Relaxed structures from a DFT study of Ru(dmbd)(CO)3 adsorbed on Ru(0001) precovered with 5.0 O per nm²

They can include metastable forms and reference structures, such as a clean host or a free molecule. Learned potentials proposed many of the starting structures, and made any amorphous part.

A slab (C9H10O11Ru101), relaxed in rev-vdW-DF2 with the first 50 atoms held:
131
Lattice="13.5531 0 0 -6.7765 11.7373 0 0 0 27.5" pbc="T T F"
Ru 0 1.565 6
Ru 2.711 1.565 6
Ru 5.421 1.565 6
Ru 8.132 1.565 6
Ru 10.842 1.565 6
Ru -1.355 3.912 6
Ru 1.355 3.912 6
Ru 4.066 3.912 6
Ru 6.777 3.912 6
Ru 9.487 3.912 6
Ru -2.711 6.26 6
Ru 0 6.26 6
Ru 2.711 6.26 6
Ru 5.421 6.26 6
Ru 8.132 6.26 6
Ru -4.066 8.607 6
Ru -1.355 8.607 6
Ru 1.355 8.607 6
Ru 4.066 8.607 6
Ru 6.776 8.607 6
Ru -5.421 10.955 6
Ru -2.711 10.955 6
Ru 0 10.955 6
Ru 2.711 10.955 6
Ru 5.421 10.955 6
Ru 1.355 0.782 8.138
Ru 4.066 0.782 8.138
Ru 6.777 0.782 8.138
Ru 9.487 0.782 8.138
Ru 12.198 0.782 8.138
Ru 0 3.13 8.138
Ru 2.711 3.13 8.138
Ru 5.421 3.13 8.138
Ru 8.132 3.13 8.138
Ru 10.843 3.13 8.138
Ru -1.355 5.477 8.138
Ru 1.355 5.477 8.138
Ru 4.066 5.477 8.138
Ru 6.777 5.477 8.138
Ru 9.487 5.477 8.138
Ru -2.711 7.825 8.138
Ru 0 7.825 8.138
Ru 2.711 7.825 8.138
Ru 5.421 7.825 8.138
Ru 8.132 7.825 8.138
Ru -4.066 10.172 8.138
Ru -1.355 10.172 8.138
Ru 1.355 10.172 8.138
Ru 4.066 10.172 8.138
Ru 6.777 10.172 8.138
Ru 8.123 1.562 10.249
Ru 5.436 6.254 10.247
Ru -2.716 10.957 10.248
Ru 2.708 10.959 10.237
Ru 10.86 1.54 10.285
Ru -0.019 1.552 10.271
Ru 2.727 1.555 10.317
Ru 5.409 1.562 10.252
Ru -1.333 3.913 10.335
Ru 1.349 3.917 10.255
Ru 4.077 3.909 10.278
Ru 6.769 3.927 10.3
Ru 9.496 3.935 10.277
Ru -2.706 6.245 10.261
Ru 2.703 6.236 10.298
Ru 8.14 6.245 10.267
Ru 0.011 6.258 10.263
Ru -4.059 8.617 10.293
Ru -1.331 8.621 10.301
Ru 1.353 8.634 10.279
Ru 4.074 8.594 10.261
Ru 6.78 8.588 10.275
Ru -5.405 10.948 10.288
Ru 0.002 10.956 10.26
Ru 5.417 10.97 10.27
Ru 8.151 3.156 12.301
Ru 2.706 7.806 12.333
Ru 6.836 10.097 12.347
Ru 1.383 0.759 12.38
Ru 6.842 0.783 12.376
Ru 9.418 0.85 12.36
Ru 2.754 3.141 12.378
Ru 5.422 3.135 12.38
Ru 10.833 3.159 12.359
Ru 9.484 5.442 12.44
Ru -1.35 5.463 12.436
Ru 1.412 5.462 12.423
Ru 4.052 5.453 12.368
Ru -2.697 7.847 12.374
Ru 5.403 7.846 12.355
Ru 0.017 7.919 12.398
Ru 8.149 7.896 12.384
Ru -4.095 10.126 12.388
Ru -1.279 10.098 12.399
Ru 4.112 10.108 12.386
Ru 4.019 0.811 12.462
Ru 0.004 3.107 12.458
Ru 6.76 5.423 12.456
Ru 1.369 10.233 12.453
Ru 12.154 0.739 12.581
O 5.512 1.587 13.623
O -2.712 6.304 13.634
O 5.329 6.299 13.616
O 8.122 6.335 13.61
O 0.052 6.362 13.6
O -2.693 10.851 13.591
O 0.095 1.504 13.687
O 1.447 3.884 13.669
C 2.568 9.491 13.917
C 10.407 1.572 14.01
C 5.362 10.74 13.978
O 10.538 2.695 14.519
O 2.628 8.4 14.506
O 6.39 10.265 14.494
Ru 3.539 11.384 14.631
H 7.786 0.545 15.716
C 8.82 0.469 16.065
H 0.59 9.963 16.192
H 12.549 0.031 16.345
C 11.467 0.171 16.402
H 9.248 1.406 16.422
C 2.471 10.941 16.564
H 11.163 1.175 16.703
H 3.99 8.588 16.697
C 3.892 10.76 16.723
H 1.868 8.85 16.751
H 5.562 9.414 16.83
C 1.468 9.864 16.847
C 4.507 9.453 17.131
H 1.12 9.999 17.885
H 4.467 9.356 18.229

A slab (C9H10O11Ru101), relaxed in rev-vdW-DF2 with the first 50 atoms held:
131
Lattice="13.5531 0 0 -6.7765 11.7373 0 0 0 27.5" pbc="T T F"
Ru 0 1.565 6
Ru 2.711 1.565 6
Ru 5.421 1.565 6
Ru 8.132 1.565 6
Ru 10.842 1.565 6
Ru -1.355 3.912 6
Ru 1.355 3.912 6
Ru 4.066 3.912 6
Ru 6.777 3.912 6
Ru 9.487 3.912 6
Ru -2.711 6.26 6
Ru 0 6.26 6
Ru 2.711 6.26 6
Ru 5.421 6.26 6
Ru 8.132 6.26 6
Ru -4.066 8.607 6
Ru -1.355 8.607 6
Ru 1.355 8.607 6
Ru 4.066 8.607 6
Ru 6.776 8.607 6
Ru -5.421 10.955 6
Ru -2.711 10.955 6
Ru 0 10.955 6
Ru 2.711 10.955 6
Ru 5.421 10.955 6
Ru 1.355 0.782 8.138
Ru 4.066 0.782 8.138
Ru 6.777 0.782 8.138
Ru 9.487 0.782 8.138
Ru 12.198 0.782 8.138
Ru 0 3.13 8.138
Ru 2.711 3.13 8.138
Ru 5.421 3.13 8.138
Ru 8.132 3.13 8.138
Ru 10.843 3.13 8.138
Ru -1.355 5.477 8.138
Ru 1.355 5.477 8.138
Ru 4.066 5.477 8.138
Ru 6.777 5.477 8.138
Ru 9.487 5.477 8.138
Ru -2.711 7.825 8.138
Ru 0 7.825 8.138
Ru 2.711 7.825 8.138
Ru 5.421 7.825 8.138
Ru 8.132 7.825 8.138
Ru -4.066 10.172 8.138
Ru -1.355 10.172 8.138
Ru 1.355 10.172 8.138
Ru 4.066 10.172 8.138
Ru 6.777 10.172 8.138
Ru 2.71 10.947 10.228
Ru 2.705 1.547 10.281
Ru 10.841 1.548 10.263
Ru 0.011 1.555 10.268
Ru 5.422 1.555 10.254
Ru 8.124 1.552 10.266
Ru -1.352 3.933 10.306
Ru 1.356 3.92 10.293
Ru 4.071 3.917 10.3
Ru 6.78 3.932 10.297
Ru 9.489 3.936 10.275
Ru -2.708 6.243 10.259
Ru 2.714 6.237 10.292
Ru 8.14 6.247 10.27
Ru -0.003 6.255 10.26
Ru 5.433 6.256 10.258
Ru -4.058 8.616 10.296
Ru -1.345 8.605 10.277
Ru 1.354 8.621 10.279
Ru 4.079 8.621 10.29
Ru 6.764 8.603 10.284
Ru 5.408 10.942 10.283
Ru -5.418 10.961 10.268
Ru -2.709 10.961 10.3
Ru 0.01 10.956 10.265
Ru 8.154 3.148 12.309
Ru 10.828 3.139 12.348
Ru 2.709 7.819 12.336
Ru -1.367 10.111 12.332
Ru 4.087 0.78 12.442
Ru 6.809 0.769 12.365
Ru 9.464 0.826 12.368
Ru 12.192 0.795 12.354
Ru -0.03 3.161 12.374
Ru 2.717 3.216 12.41
Ru 5.466 3.165 12.375
Ru -1.342 5.439 12.438
Ru 1.446 5.423 12.399
Ru 3.996 5.431 12.395
Ru -2.699 7.923 12.403
Ru 0.004 7.9 12.372
Ru 5.414 7.89 12.38
Ru 8.131 7.852 12.371
Ru -3.982 10.109 12.402
Ru 6.778 10.099 12.381
Ru 1.343 10.208 12.446
Ru 1.363 0.795 12.49
Ru 6.771 5.425 12.451
Ru 9.491 5.445 12.452
Ru 4.158 10.188 12.486
O -0.117 1.634 13.646
O 5.528 1.601 13.625
O -2.688 6.343 13.61
O 0.11 6.306 13.563
O 5.312 6.302 13.586
O 8.122 6.321 13.629
O -5.381 10.793 13.616
O 2.76 1.676 13.652
C 2.128 9.294 14.04
C 10.148 1.391 14.158
O 2.312 8.178 14.518
C 4.639 10.278 14.494
O 10.536 2.446 14.619
Ru 2.797 11.203 14.693
O 5.523 9.929 15.198
H 6.935 0.493 15.33
H -0.377 9.929 15.732
C 7.903 0.397 15.828
H 8.293 1.332 16.232
C 1.426 10.874 16.426
H 0.761 8.794 16.509
C 0.367 9.817 16.534
C 10.436 0.047 16.634
H 10.112 1.068 16.839
H 4.729 11.619 16.771
C 2.786 10.674 16.857
H 2.831 8.5 16.976
H 4.359 9.312 17.391
C 3.267 9.385 17.456
H -0.161 9.954 17.492
H 2.99 9.361 18.523

A slab (C9H10O11Ru101), relaxed in rev-vdW-DF2 with the first 50 atoms held:
131
Lattice="13.5531 0 0 -6.7765 11.7373 0 0 0 27.5" pbc="T T F"
Ru 0 1.565 6
Ru 2.711 1.565 6
Ru 5.421 1.565 6
Ru 8.132 1.565 6
Ru 10.842 1.565 6
Ru -1.355 3.912 6
Ru 1.355 3.912 6
Ru 4.066 3.912 6
Ru 6.777 3.912 6
Ru 9.487 3.912 6
Ru -2.711 6.26 6
Ru 0 6.26 6
Ru 2.711 6.26 6
Ru 5.421 6.26 6
Ru 8.132 6.26 6
Ru -4.066 8.607 6
Ru -1.355 8.607 6
Ru 1.355 8.607 6
Ru 4.066 8.607 6
Ru 6.776 8.607 6
Ru -5.421 10.955 6
Ru -2.711 10.955 6
Ru 0 10.955 6
Ru 2.711 10.955 6
Ru 5.421 10.955 6
Ru 1.355 0.782 8.138
Ru 4.066 0.782 8.138
Ru 6.777 0.782 8.138
Ru 9.487 0.782 8.138
Ru 12.198 0.782 8.138
Ru 0 3.13 8.138
Ru 2.711 3.13 8.138
Ru 5.421 3.13 8.138
Ru 8.132 3.13 8.138
Ru 10.843 3.13 8.138
Ru -1.355 5.477 8.138
Ru 1.355 5.477 8.138
Ru 4.066 5.477 8.138
Ru 6.777 5.477 8.138
Ru 9.487 5.477 8.138
Ru -2.711 7.825 8.138
Ru 0 7.825 8.138
Ru 2.711 7.825 8.138
Ru 5.421 7.825 8.138
Ru 8.132 7.825 8.138
Ru -4.066 10.172 8.138
Ru -1.355 10.172 8.138
Ru 1.355 10.172 8.138
Ru 4.066 10.172 8.138
Ru 6.777 10.172 8.138
Ru 6.781 3.908 10.246
Ru -4.064 8.606 10.23
Ru -0.021 1.57 10.3
Ru 2.715 1.566 10.275
Ru 5.418 1.556 10.286
Ru 8.132 1.578 10.285
Ru 10.856 1.56 10.251
Ru -1.357 3.911 10.274
Ru 1.353 3.912 10.252
Ru 4.059 3.908 10.286
Ru 9.489 3.903 10.254
Ru -2.705 6.278 10.264
Ru 0.016 6.253 10.317
Ru 2.703 6.259 10.269
Ru 5.415 6.25 10.254
Ru 8.129 6.269 10.262
Ru -1.352 8.629 10.321
Ru 1.368 8.611 10.254
Ru 4.048 8.607 10.293
Ru 6.817 8.605 10.304
Ru -5.414 10.927 10.287
Ru -2.72 10.947 10.264
Ru 0.013 10.951 10.268
Ru 2.708 10.954 10.314
Ru 5.427 10.954 10.25
Ru 1.339 0.749 12.31
Ru -1.357 5.518 12.342
Ru 5.409 7.812 12.325
Ru 6.815 0.823 12.376
Ru 9.444 0.792 12.387
Ru 4.024 0.858 12.386
Ru 2.758 3.044 12.394
Ru -0.023 3.101 12.375
Ru 5.374 3.09 12.351
Ru 8.114 3.142 12.418
Ru 10.857 3.129 12.361
Ru 1.335 5.447 12.446
Ru 9.567 5.414 12.373
Ru 4.095 5.464 12.357
Ru 6.737 5.484 12.382
Ru -2.624 7.797 12.396
Ru -0.073 7.783 12.409
Ru 2.725 7.865 12.441
Ru 4.031 10.125 12.39
Ru -4.143 10.156 12.448
Ru -1.356 10.199 12.435
Ru 6.786 10.182 12.378
Ru 12.239 0.789 12.457
Ru 1.41 10.189 12.454
Ru 8.121 7.764 12.558
O 10.786 1.604 13.625
O 1.359 3.776 13.611
O 2.802 6.23 13.62
O 1.265 8.56 13.646
O 5.408 10.856 13.634
O -2.771 11.06 13.609
O 0.037 11.054 13.643
O -3.954 8.561 13.655
C 6.875 3.975 13.885
C 6.812 7.073 14
C 10.148 5.38 14.271
O 5.939 3.359 14.454
O 5.805 7.613 14.489
Ru 8.103 5.551 14.666
O -2.383 5.295 14.892
H -4.375 7.829 16.013
H 8.116 3.124 16.145
C 8.388 4.168 16.318
C 8.981 6.784 16.27
H 5.159 5.122 16.587
H 9.853 6.241 16.637
H 9.405 4.308 16.69
C 7.332 5.06 16.72
C 7.666 6.45 16.721
H 6.945 8.482 16.734
H 5.842 3.515 16.927
H 5.653 7.267 16.925
C 5.962 4.587 17.114
C 6.696 7.503 17.161
H 5.826 4.766 18.195
H 6.787 7.585 18.258

A slab (C9H10O11Ru101), relaxed in rev-vdW-DF2 with the first 50 atoms held:
131
Lattice="13.5531 0 0 -6.7765 11.7373 0 0 0 27.5" pbc="T T F"
Ru 0 1.565 6
Ru 2.711 1.565 6
Ru 5.421 1.565 6
Ru 8.132 1.565 6
Ru 10.842 1.565 6
Ru -1.355 3.912 6
Ru 1.355 3.912 6
Ru 4.066 3.912 6
Ru 6.777 3.912 6
Ru 9.487 3.912 6
Ru -2.711 6.26 6
Ru 0 6.26 6
Ru 2.711 6.26 6
Ru 5.421 6.26 6
Ru 8.132 6.26 6
Ru -4.066 8.607 6
Ru -1.355 8.607 6
Ru 1.355 8.607 6
Ru 4.066 8.607 6
Ru 6.776 8.607 6
Ru -5.421 10.955 6
Ru -2.711 10.955 6
Ru 0 10.955 6
Ru 2.711 10.955 6
Ru 5.421 10.955 6
Ru 1.355 0.782 8.138
Ru 4.066 0.782 8.138
Ru 6.777 0.782 8.138
Ru 9.487 0.782 8.138
Ru 12.198 0.782 8.138
Ru 0 3.13 8.138
Ru 2.711 3.13 8.138
Ru 5.421 3.13 8.138
Ru 8.132 3.13 8.138
Ru 10.843 3.13 8.138
Ru -1.355 5.477 8.138
Ru 1.355 5.477 8.138
Ru 4.066 5.477 8.138
Ru 6.777 5.477 8.138
Ru 9.487 5.477 8.138
Ru -2.711 7.825 8.138
Ru 0 7.825 8.138
Ru 2.711 7.825 8.138
Ru 5.421 7.825 8.138
Ru 8.132 7.825 8.138
Ru -4.066 10.172 8.138
Ru -1.355 10.172 8.138
Ru 1.355 10.172 8.138
Ru 4.066 10.172 8.138
Ru 6.777 10.172 8.138
Ru 0.012 6.266 10.25
Ru 2.707 10.952 10.235
Ru 10.857 1.546 10.281
Ru -0.02 1.552 10.269
Ru 2.726 1.56 10.313
Ru 5.406 1.565 10.266
Ru 8.127 1.564 10.254
Ru -1.333 3.906 10.317
Ru 1.347 3.921 10.266
Ru 4.083 3.905 10.301
Ru 6.774 3.926 10.282
Ru 9.495 3.927 10.266
Ru -2.701 6.242 10.281
Ru 2.696 6.236 10.298
Ru 5.442 6.253 10.259
Ru 8.133 6.252 10.264
Ru -4.07 8.62 10.28
Ru -1.328 8.619 10.298
Ru 1.346 8.627 10.285
Ru 4.076 8.597 10.257
Ru 6.786 8.593 10.267
Ru -5.406 10.949 10.284
Ru -0.002 10.948 10.259
Ru -2.716 10.958 10.252
Ru 5.416 10.97 10.271
Ru 8.154 3.126 12.346
Ru -2.705 7.824 12.305
Ru 2.71 7.806 12.335
Ru 5.405 7.832 12.348
Ru 6.836 10.093 12.346
Ru 1.376 0.757 12.373
Ru 6.826 0.752 12.376
Ru 9.424 0.847 12.356
Ru 2.765 3.134 12.391
Ru 10.819 3.196 12.364
Ru -1.421 5.457 12.393
Ru 1.405 5.457 12.431
Ru 4.038 5.482 12.373
Ru 9.583 5.47 12.382
Ru -0.015 7.906 12.4
Ru 8.181 7.891 12.375
Ru -4.112 10.126 12.382
Ru -1.269 10.091 12.399
Ru 4.107 10.11 12.378
Ru 4.014 0.801 12.46
Ru 0 3.083 12.457
Ru 5.388 3.093 12.469
Ru 6.772 5.476 12.487
Ru 1.374 10.229 12.456
Ru 12.153 0.735 12.584
O 6.85 3.821 13.648
O -0.063 6.313 13.567
O 5.291 6.35 13.649
O 8.286 6.345 13.596
O -2.707 10.834 13.574
O 0.091 1.494 13.698
O 5.48 1.473 13.656
O 1.439 3.88 13.662
C 2.564 9.476 13.918
C 10.397 1.565 14.014
C 5.36 10.727 13.974
O 10.536 2.681 14.531
O 2.627 8.388 14.512
O 6.388 10.25 14.49
Ru 3.539 11.374 14.628
H 7.78 0.499 15.729
C 8.817 0.44 16.07
H 0.623 9.913 16.232
H 12.556 0.06 16.321
C 11.473 0.183 16.387
H 9.233 1.386 16.416
C 2.493 10.922 16.574
H 11.156 1.184 16.687
H 4.056 8.593 16.687
C 3.917 10.762 16.721
H 1.926 8.823 16.777
H 5.611 9.447 16.837
C 1.511 9.831 16.874
C 4.553 9.466 17.13
H 1.176 9.965 17.917
H 4.505 9.363 18.227

A slab (C9H10O11Ru101), relaxed in rev-vdW-DF2 with the first 50 atoms held:
131
Lattice="13.5531 0 0 -6.7765 11.7373 0 0 0 27.5" pbc="T T F"
Ru 0 1.565 6
Ru 2.711 1.565 6
Ru 5.421 1.565 6
Ru 8.132 1.565 6
Ru 10.842 1.565 6
Ru -1.355 3.912 6
Ru 1.355 3.912 6
Ru 4.066 3.912 6
Ru 6.777 3.912 6
Ru 9.487 3.912 6
Ru -2.711 6.26 6
Ru 0 6.26 6
Ru 2.711 6.26 6
Ru 5.421 6.26 6
Ru 8.132 6.26 6
Ru -4.066 8.607 6
Ru -1.355 8.607 6
Ru 1.355 8.607 6
Ru 4.066 8.607 6
Ru 6.776 8.607 6
Ru -5.421 10.955 6
Ru -2.711 10.955 6
Ru 0 10.955 6
Ru 2.711 10.955 6
Ru 5.421 10.955 6
Ru 1.355 0.782 8.138
Ru 4.066 0.782 8.138
Ru 6.777 0.782 8.138
Ru 9.487 0.782 8.138
Ru 12.198 0.782 8.138
Ru 0 3.13 8.138
Ru 2.711 3.13 8.138
Ru 5.421 3.13 8.138
Ru 8.132 3.13 8.138
Ru 10.843 3.13 8.138
Ru -1.355 5.477 8.138
Ru 1.355 5.477 8.138
Ru 4.066 5.477 8.138
Ru 6.777 5.477 8.138
Ru 9.487 5.477 8.138
Ru -2.711 7.825 8.138
Ru 0 7.825 8.138
Ru 2.711 7.825 8.138
Ru 5.421 7.825 8.138
Ru 8.132 7.825 8.138
Ru -4.066 10.172 8.138
Ru -1.355 10.172 8.138
Ru 1.355 10.172 8.138
Ru 4.066 10.172 8.138
Ru 6.777 10.172 8.138
Ru 0.006 1.562 10.24
Ru 8.144 6.247 10.245
Ru -2.708 10.958 10.235
Ru 2.718 1.541 10.307
Ru 10.85 1.542 10.295
Ru 5.421 1.55 10.267
Ru 8.132 1.556 10.251
Ru -1.333 3.918 10.292
Ru 1.341 3.921 10.295
Ru 4.075 3.923 10.281
Ru 6.774 3.92 10.3
Ru 9.484 3.936 10.301
Ru -2.718 6.248 10.259
Ru 0.003 6.247 10.294
Ru 2.71 6.276 10.256
Ru 5.426 6.254 10.307
Ru -4.067 8.609 10.308
Ru -1.36 8.617 10.28
Ru 1.376 8.598 10.291
Ru 4.054 8.604 10.253
Ru 6.781 8.592 10.282
Ru -5.406 10.96 10.287
Ru -0.011 10.972 10.315
Ru 2.722 10.96 10.293
Ru 5.412 10.964 10.296
Ru 2.724 3.109 12.314
Ru 10.841 3.147 12.317
Ru 0.007 7.878 12.318
Ru 6.841 10.139 12.325
Ru 12.129 0.737 12.406
Ru 1.389 0.765 12.382
Ru 4.017 0.794 12.44
Ru 6.79 0.785 12.427
Ru 9.579 0.753 12.396
Ru 0.008 3.213 12.402
Ru 5.399 3.22 12.402
Ru 8.171 3.162 12.374
Ru -1.266 5.428 12.407
Ru 1.292 5.431 12.406
Ru 4.137 5.409 12.406
Ru 6.707 5.441 12.404
Ru 9.474 5.423 12.446
Ru -2.683 7.843 12.378
Ru 2.674 7.832 12.433
Ru 5.451 7.839 12.376
Ru 8.096 7.909 12.403
Ru -4.131 10.122 12.405
Ru -1.305 10.097 12.396
Ru 1.305 10.151 12.367
Ru 4.081 10.257 12.4
O -0.015 1.571 13.552
O 8.251 1.587 13.604
O 5.397 1.657 13.623
O 2.712 6.149 13.586
O -2.625 6.269 13.582
O 8.039 6.312 13.595
O 4.115 8.675 13.591
O -2.711 10.842 13.598
O 1.407 10.135 14.713
C 0.671 10.125 15.627
H 6.213 1.759 15.734
O -2.828 8.616 15.729
H 4.243 1.033 15.841
C -1.926 9.181 16.172
H 7.877 1.533 16.322
C 6.832 1.669 16.634
H 3.081 0.042 16.758
C 3.921 0.744 16.85
Ru -0.513 10.112 17.097
H 6.775 2.626 17.182
H 3.542 1.648 17.358
C 6.395 0.564 17.55
C 5.031 0.14 17.665
H 8.409 0.043 18.13
C 0.162 8.604 18.087
C 0.58 11.577 18.34
H -2.998 10.372 18.588
C -1.993 10.8 18.594
O 0.591 7.741 18.719
H 0.375 11.345 19.386
H -1.521 10.804 19.577

A slab (C9H10O11Ru101), relaxed in rev-vdW-DF2 with the first 50 atoms held:
131
Lattice="13.5531 0 0 -6.7765 11.7373 0 0 0 27.5" pbc="T T F"
Ru 0 1.565 6
Ru 2.711 1.565 6
Ru 5.421 1.565 6
Ru 8.132 1.565 6
Ru 10.842 1.565 6
Ru -1.355 3.912 6
Ru 1.355 3.912 6
Ru 4.066 3.912 6
Ru 6.777 3.912 6
Ru 9.487 3.912 6
Ru -2.711 6.26 6
Ru 0 6.26 6
Ru 2.711 6.26 6
Ru 5.421 6.26 6
Ru 8.132 6.26 6
Ru -4.066 8.607 6
Ru -1.355 8.607 6
Ru 1.355 8.607 6
Ru 4.066 8.607 6
Ru 6.776 8.607 6
Ru -5.421 10.955 6
Ru -2.711 10.955 6
Ru 0 10.955 6
Ru 2.711 10.955 6
Ru 5.421 10.955 6
Ru 1.355 0.782 8.138
Ru 4.066 0.782 8.138
Ru 6.777 0.782 8.138
Ru 9.487 0.782 8.138
Ru 12.198 0.782 8.138
Ru 0 3.13 8.138
Ru 2.711 3.13 8.138
Ru 5.421 3.13 8.138
Ru 8.132 3.13 8.138
Ru 10.843 3.13 8.138
Ru -1.355 5.477 8.138
Ru 1.355 5.477 8.138
Ru 4.066 5.477 8.138
Ru 6.777 5.477 8.138
Ru 9.487 5.477 8.138
Ru -2.711 7.825 8.138
Ru 0 7.825 8.138
Ru 2.711 7.825 8.138
Ru 5.421 7.825 8.138
Ru 8.132 7.825 8.138
Ru -4.066 10.172 8.138
Ru -1.355 10.172 8.138
Ru 1.355 10.172 8.138
Ru 4.066 10.172 8.138
Ru 6.777 10.172 8.138
Ru 2.708 1.575 10.248
Ru 4.053 3.922 10.25
Ru -0.011 6.262 10.237
Ru -4.066 8.612 10.204
Ru 0.011 10.945 10.248
Ru 0.018 1.569 10.266
Ru 5.421 1.567 10.304
Ru 8.137 1.569 10.304
Ru 10.841 1.583 10.305
Ru -1.365 3.918 10.257
Ru 1.365 3.903 10.312
Ru 6.79 3.893 10.299
Ru 9.492 3.901 10.255
Ru 5.409 6.237 10.264
Ru -2.706 6.255 10.309
Ru 2.715 6.253 10.274
Ru 8.147 6.295 10.304
Ru -1.356 8.6 10.278
Ru 1.348 8.625 10.305
Ru 4.075 8.629 10.259
Ru 6.79 8.598 10.251
Ru -2.701 10.946 10.29
Ru 2.725 10.936 10.276
Ru 5.409 10.93 10.268
Ru -5.4 10.958 10.26
Ru 12.239 0.81 12.333
Ru 6.783 5.489 12.341
Ru 2.696 7.801 12.336
Ru 6.808 10.247 12.346
Ru 4.062 0.73 12.38
Ru 1.348 0.769 12.361
Ru 9.511 0.806 12.384
Ru 6.736 0.876 12.407
Ru 0.014 3.112 12.367
Ru 5.515 3.1 12.409
Ru 8.063 3.062 12.412
Ru 10.829 3.088 12.433
Ru 1.387 5.481 12.368
Ru 4.044 5.483 12.36
Ru 9.49 5.493 12.384
Ru -2.718 7.822 12.377
Ru -0.011 7.834 12.368
Ru 5.392 7.761 12.378
Ru -4.049 10.161 12.373
Ru -1.345 10.181 12.364
Ru 2.658 3.159 12.457
Ru -1.35 5.536 12.451
Ru 8.108 7.837 12.52
Ru 1.329 10.156 12.452
Ru 4.121 10.133 12.587
O 2.696 1.487 13.624
O -1.305 3.866 13.623
O 4.163 3.944 13.6
O 9.391 3.933 13.607
O -0.091 11.031 13.634
O 0.099 6.319 13.65
O -3.969 8.652 13.684
O 2.681 11.046 13.666
C 6.845 7.157 13.961
C 4.067 8.369 13.992
C 5.78 10.952 13.986
O 12.448 0.347 14.49
O 6.809 6.06 14.541
O 3.039 7.881 14.492
Ru 5.866 9.033 14.639
H -5.152 9.945 15.674
C 7.375 9.877 16.045
H 8.836 7.643 16.177
H 3.648 9.424 16.367
C 4.729 9.571 16.414
H 6.948 10.817 16.393
C 6.957 8.616 16.564
H 5.445 6.258 16.726
C 5.538 8.43 16.738
H 5.031 10.58 16.699
H 7.574 6.531 16.779
C 7.971 7.549 16.849
H 3.873 7.081 16.877
C 4.932 7.124 17.163
H 8.335 7.707 17.879
H 4.988 7.033 18.261
